Relaxed crystal structures

La2Al3Si3 (P3m1), relaxed in r2SCAN:
{"group": "P3m1", "cell": {"a": 4.217, "c": 11.599}, "sites": [["La", "1a", 0, 0, 0.192], ["La", "1a", 0, 0, 0.8075], ["Al", "1b", "1/3", "2/3", -0.0113], ["Si", "1c", "2/3", "1/3", 0.0111], ["Si", "1b", "1/3", "2/3", 0.3611], ["Al", "1b", "1/3", "2/3", 0.5805], ["Al", "1c", "2/3", "1/3", 0.4178], ["Si", "1c", "2/3", "1/3", 0.6366]]}

Th2CuAl2Si3 (P3m1), relaxed in r2SCAN:
{"group": "P3m1", "cell": {"a": 4.153, "c": 11.02}, "sites": [["Th", "1a", 0, 0, 0.186], ["Th", "1a", 0, 0, 0.8197], ["Cu", "1b", "1/3", "2/3", -0.0039], ["Si", "1c", "2/3", "1/3", 0.007], ["Si", "1b", "1/3", "2/3", 0.3585], ["Al", "1b", "1/3", "2/3", 0.5896], ["Al", "1c", "2/3", "1/3", 0.4168], ["Si", "1c", "2/3", "1/3", 0.6461]]}

YThBeAl2Si3 (P3m1), relaxed in r2SCAN:
{"group": "P3m1", "cell": {"a": 4.056, "c": 10.991}, "sites": [["Th", "1a", 0, 0, 0.188], ["Y", "1a", 0, 0, 0.8255], ["Be", "1b", "1/3", "2/3", -0.002], ["Si", "1c", "2/3", "1/3", 0.0039], ["Si", "1b", "1/3", "2/3", 0.3646], ["Al", "1b", "1/3", "2/3", 0.6005], ["Al", "1c", "2/3", "1/3", 0.4322], ["Si", "1c", "2/3", "1/3", 0.6613]]}

YThBeAl2Si3 (P3m1), relaxed in LDA:
{"group": "P3m1", "cell": {"a": 4.008, "c": 10.747}, "sites": [["Th", "1a", 0, 0, 0.188], ["Y", "1a", 0, 0, 0.8253], ["Be", "1b", "1/3", "2/3", -0.0024], ["Si", "1c", "2/3", "1/3", 0.0028], ["Si", "1b", "1/3", "2/3", 0.3631], ["Al", "1b", "1/3", "2/3", 0.6028], ["Al", "1c", "2/3", "1/3", 0.4322], ["Si", "1c", "2/3", "1/3", 0.6661]]}

YThBeAl2Si3 (P63mc), relaxed in r2SCAN:
{"group": "P6_3mc", "cell": {"a": 4.061, "c": 21.904}, "sites": [["Th", "2a", 0, 0, 0.094], ["Y", "2a", 0, 0, 0.413], ["Be", "2b", "1/3", "2/3", 1.0025], ["Si", "2b", "1/3", "2/3", 0.5003], ["Si", "2b", "1/3", "2/3", 0.1828], ["Al", "2b", "1/3", "2/3", 0.7163], ["Al", "2b", "1/3", "2/3", 0.3002], ["Si", "2b", "1/3", "2/3", 0.8317]]}

Th2CuGa2Si3 (P3m1), relaxed in r2SCAN:
{"group": "P3m1", "cell": {"a": 4.201, "c": 10.751}, "sites": [["Th", "1a", 0, 0, 0.186], ["Th", "1a", 0, 0, 0.8133], ["Cu", "1b", "1/3", "2/3", -0.008], ["Si", "1c", "2/3", "1/3", 0.0042], ["Si", "1b", "1/3", "2/3", 0.3628], ["Ga", "1b", "1/3", "2/3", 0.5971], ["Ga", "1c", "2/3", "1/3", 0.4033], ["Si", "1c", "2/3", "1/3", 0.6346]]}

YSi4 (P-3m1), relaxed in r2SCAN:
{"group": "P-3m1", "cell": {"a": 3.79, "c": 8.304}, "sites": [["Y", "1a", 0, 0, 0], ["Si", "2d", "1/3", "2/3", 0.2493], ["Si", "2c", 0, 0, 0.3594]]}

ThAl4 (P6/mmm), relaxed in r2SCAN:
{"group": "P6/mmm", "cell": {"a": 4.455, "c": 6.808}, "sites": [["Th", "1a", 0, 0, 0], ["Al", "4h", "1/3", "2/3", 0.2935]]}

Th5Be4Ga2Si5 (P-3m1), relaxed in r2SCAN:
{"group": "P-3m1", "cell": {"a": 3.99, "c": 45.587}, "sites": [["Th", "2c", 0, 0, 0.0502], ["Th", "2c", 0, 0, 0.1426], ["Th", "2c", 0, 0, 0.2355], ["Th", "2c", 0, 0, 0.3286], ["Th", "2c", 0, 0, 0.42], ["Ga", "2d", "1/3", "2/3", 0.9976], ["Si", "2d", "1/3", "2/3", 0.0962], ["Be", "2d", "1/3", "2/3", 0.9041], ["Be", "2d", "1/3", "2/3", 0.1891], ["Si", "2d", "1/3", "2/3", 0.8109], ["Si", "2d", "1/3", "2/3", 0.282], ["Be", "2d", "1/3", "2/3", 0.718], ["Be", "2d", "1/3", "2/3", 0.375], ["Si", "2d", "1/3", "2/3", 0.6252], ["Si", "2d", "1/3", "2/3", 0.4643], ["Ga", "2d", "1/3", "2/3", 0.5213]]}

ThGa2Si2 (P63/mmc), relaxed in r2SCAN:
{"group": "P6_3/mmc", "cell": {"a": 4.085, "c": 15.454}, "sites": [["Th", "2a", 0, 0, 0], ["Si", "4f", "1/3", "2/3", 0.1183], ["Ga", "4f", "1/3", "2/3", 0.6702]]}

Th5Be4Ga2Si5 (P-6m2), relaxed in r2SCAN:
{"group": "P-6m2", "cell": {"a": 3.979, "c": 46.462}, "sites": [["Th", "2g", 0, 0, 0.0493], ["Th", "2g", 0, 0, 0.1401], ["Th", "2g", 0, 0, 0.2315], ["Th", "2g", 0, 0, 0.323], ["Th", "2g", 0, 0, 0.4143], ["Ga", "1c", "1/3", "2/3", 0], ["Ga", "1e", "2/3", "1/3", 0], ["Si", "2h", "1/3", "2/3", 0.0946], ["Be", "2i", "2/3", "1/3", 0.0941], ["Be", "2h", "1/3", "2/3", 0.1858], ["Si", "2i", "2/3", "1/3", 0.1858], ["Si", "2h", "1/3", "2/3", 0.2771], ["Be", "2i", "2/3", "1/3", 0.2774], ["Be", "2h", "1/3", "2/3", 0.3683], ["Si", "2i", "2/3", "1/3", 0.3692], ["Si", "2h", "1/3", "2/3", 0.456], ["Ga", "2i", "2/3", "1/3", 0.4728]]}

Th5Be4Ga2Si5 (P3m1), relaxed in r2SCAN:
{"group": "P3m1", "cell": {"a": 3.978, "c": 46.495}, "sites": [["Th", "1a", 0, 0, 0.0857], ["Th", "1a", 0, 0, 0.1848], ["Th", "1a", 0, 0, 0.2758], ["Th", "1a", 0, 0, 0.3672], ["Th", "1a", 0, 0, 0.4585], ["Th", "1a", 0, 0, 0.5498], ["Th", "1a", 0, 0, 0.6411], ["Th", "1a", 0, 0, 0.7324], ["Th", "1a", 0, 0, 0.8239], ["Th", "1a", 0, 0, 0.9151], ["Ga", "1c", "2/3", "1/3", 0.0277], ["Ga", "1c", "2/3", "1/3", 0.9736], ["Si", "1b", "1/3", "2/3", 0.0448], ["Si", "1b", "1/3", "2/3", 0.9568], ["Ga", "1c", "2/3", "1/3", 0.1309], ["Ga", "1b", "1/3", "2/3", 0.139], ["Si", "1b", "1/3", "2/3", 0.2304], ["Be", "1c", "2/3", "1/3", 0.2292], ["Be", "1b", "1/3", "2/3", 0.3216], ["Si", "1c", "2/3", "1/3", 0.3214], ["Si", "1b", "1/3", "2/3", 0.4128], ["Be", "1c", "2/3", "1/3", 0.4127], ["Be", "1b", "1/3", "2/3", 0.5041], ["Si", "1c", "2/3", "1/3", 0.5041], ["Si", "1b", "1/3", "2/3", 0.5954], ["Be", "1c", "2/3", "1/3", 0.5955], ["Be", "1b", "1/3", "2/3", 0.6867], ["Si", "1c", "2/3", "1/3", 0.6868], ["Si", "1b", "1/3", "2/3", 0.778], ["Be", "1c", "2/3", "1/3", 0.7783], ["Be", "1b", "1/3", "2/3", 0.8691], ["Si", "1c", "2/3", "1/3", 0.8701]]}

Th5Be4Ga2Si5 (P3m1), relaxed in r2SCAN:
{"group": "P3m1", "cell": {"a": 3.988, "c": 46.015}, "sites": [["Th", "1a", 0, 0, 0.0893], ["Th", "1a", 0, 0, 0.187], ["Th", "1a", 0, 0, 0.2787], ["Th", "1a", 0, 0, 0.3708], ["Th", "1a", 0, 0, 0.4629], ["Th", "1a", 0, 0, 0.555], ["Th", "1a", 0, 0, 0.6472], ["Th", "1a", 0, 0, 0.7393], ["Th", "1a", 0, 0, 0.8315], ["Th", "1a", 0, 0, 0.9235], ["Ga", "1c", "2/3", "1/3", 0.0366], ["Ga", "1c", "2/3", "1/3", 0.9821], ["Ga", "1b", "1/3", "2/3", 0.0476], ["Si", "1b", "1/3", "2/3", 0.9655], ["Si", "1c", "2/3", "1/3", 0.1356], ["Ga", "1b", "1/3", "2/3", 0.1406], ["Si", "1b", "1/3", "2/3", 0.233], ["Be", "1c", "2/3", "1/3", 0.2322], ["Be", "1b", "1/3", "2/3", 0.3249], ["Si", "1c", "2/3", "1/3", 0.3247], ["Si", "1b", "1/3", "2/3", 0.4169], ["Be", "1c", "2/3", "1/3", 0.4168], ["Be", "1b", "1/3", "2/3", 0.509], ["Si", "1c", "2/3", "1/3", 0.509], ["Si", "1b", "1/3", "2/3", 0.6011], ["Be", "1c", "2/3", "1/3", 0.6011], ["Be", "1b", "1/3", "2/3", 0.6932], ["Si", "1c", "2/3", "1/3", 0.6933], ["Si", "1b", "1/3", "2/3", 0.7853], ["Be", "1c", "2/3", "1/3", 0.7856], ["Be", "1b", "1/3", "2/3", 0.8771], ["Si", "1c", "2/3", "1/3", 0.8781]]}

Th5Be4Ga2Ge2Si3 (P-6m2), relaxed in r2SCAN:
{"group": "P-6m2", "cell": {"a": 3.993, "c": 46.667}, "sites": [["Th", "2g", 0, 0, 0.0486], ["Th", "2g", 0, 0, 0.1408], ["Th", "2g", 0, 0, 0.2312], ["Th", "2g", 0, 0, 0.3221], ["Th", "2g", 0, 0, 0.4127], ["Ga", "1c", "1/3", "2/3", 0], ["Ga", "1e", "2/3", "1/3", 0], ["Ge", "2h", "1/3", "2/3", 0.0946], ["Be", "2i", "2/3", "1/3", 0.094], ["Be", "2h", "1/3", "2/3", 0.1857], ["Si", "2i", "2/3", "1/3", 0.1859], ["Si", "2h", "1/3", "2/3", 0.2765], ["Be", "2i", "2/3", "1/3", 0.2768], ["Be", "2h", "1/3", "2/3", 0.3671], ["Si", "2i", "2/3", "1/3", 0.368], ["Ge", "2h", "1/3", "2/3", 0.4546], ["Ga", "2i", "2/3", "1/3", 0.4731]]}

Th5Be4Ga2Ge2Si3 (Cmcm), relaxed in r2SCAN:
{"group": "Cmcm", "cell": {"a": 4.1, "b": 73.312, "c": 4.158}, "sites": [["Th", "4c", 0, 0.4745, 0.25], ["Th", "4c", 0, 0.9279, 0.25], ["Th", "4c", 0, 0.1189, 0.25], ["Th", "4c", 0, 0.6655, 0.25], ["Th", "4c", 0, 0.2843, 0.25], ["Ga", "4c", 0, 0.0085, 0.25], ["Si", "4c", 0, 0.0419, 0.25], ["Be", "4c", 0, 0.5566, 0.25], ["Si", "4c", 0, 0.5877, 0.25], ["Be", "4c", 0, 0.3969, 0.25], ["Si", "4c", 0, 0.3657, 0.25], ["Be", "4c", 0, 0.8507, 0.25], ["Ge", "4c", 0, 0.8195, 0.25], ["Ga", "4c", 0, 0.1993, 0.25], ["Ge", "4c", 0, 0.2345, 0.25], ["Be", "4c", 0, 0.75, 0.25]]}

Th5Be4Ga2Ge2Si3 (P3m1), relaxed in r2SCAN:
{"group": "P3m1", "cell": {"a": 3.992, "c": 46.701}, "sites": [["Th", "1a", 0, 0, 0.0868], ["Th", "1a", 0, 0, 0.1847], ["Th", "1a", 0, 0, 0.277], ["Th", "1a", 0, 0, 0.3674], ["Th", "1a", 0, 0, 0.458], ["Th", "1a", 0, 0, 0.5487], ["Th", "1a", 0, 0, 0.6393], ["Th", "1a", 0, 0, 0.73], ["Th", "1a", 0, 0, 0.8205], ["Th", "1a", 0, 0, 0.913], ["Ga", "1c", "2/3", "1/3", 0.0267], ["Ga", "1c", "2/3", "1/3", 0.9733], ["Ge", "1b", "1/3", "2/3", 0.0456], ["Ge", "1b", "1/3", "2/3", 0.9545], ["Ga", "1c", "2/3", "1/3", 0.1315], ["Ga", "1b", "1/3", "2/3", 0.1395], ["Ge", "1b", "1/3", "2/3", 0.231], ["Be", "1c", "2/3", "1/3", 0.2295], ["Be", "1b", "1/3", "2/3", 0.322], ["Si", "1c", "2/3", "1/3", 0.3219], ["Si", "1b", "1/3", "2/3", 0.4127], ["Be", "1c", "2/3", "1/3", 0.4126], ["Be", "1b", "1/3", "2/3", 0.5034], ["Si", "1c", "2/3", "1/3", 0.5034], ["Si", "1b", "1/3", "2/3", 0.594], ["Be", "1c", "2/3", "1/3", 0.5941], ["Be", "1b", "1/3", "2/3", 0.6846], ["Si", "1c", "2/3", "1/3", 0.6848], ["Si", "1b", "1/3", "2/3", 0.7753], ["Be", "1c", "2/3", "1/3", 0.7758], ["Be", "1b", "1/3", "2/3", 0.8665], ["Ge", "1c", "2/3", "1/3", 0.8674]]}
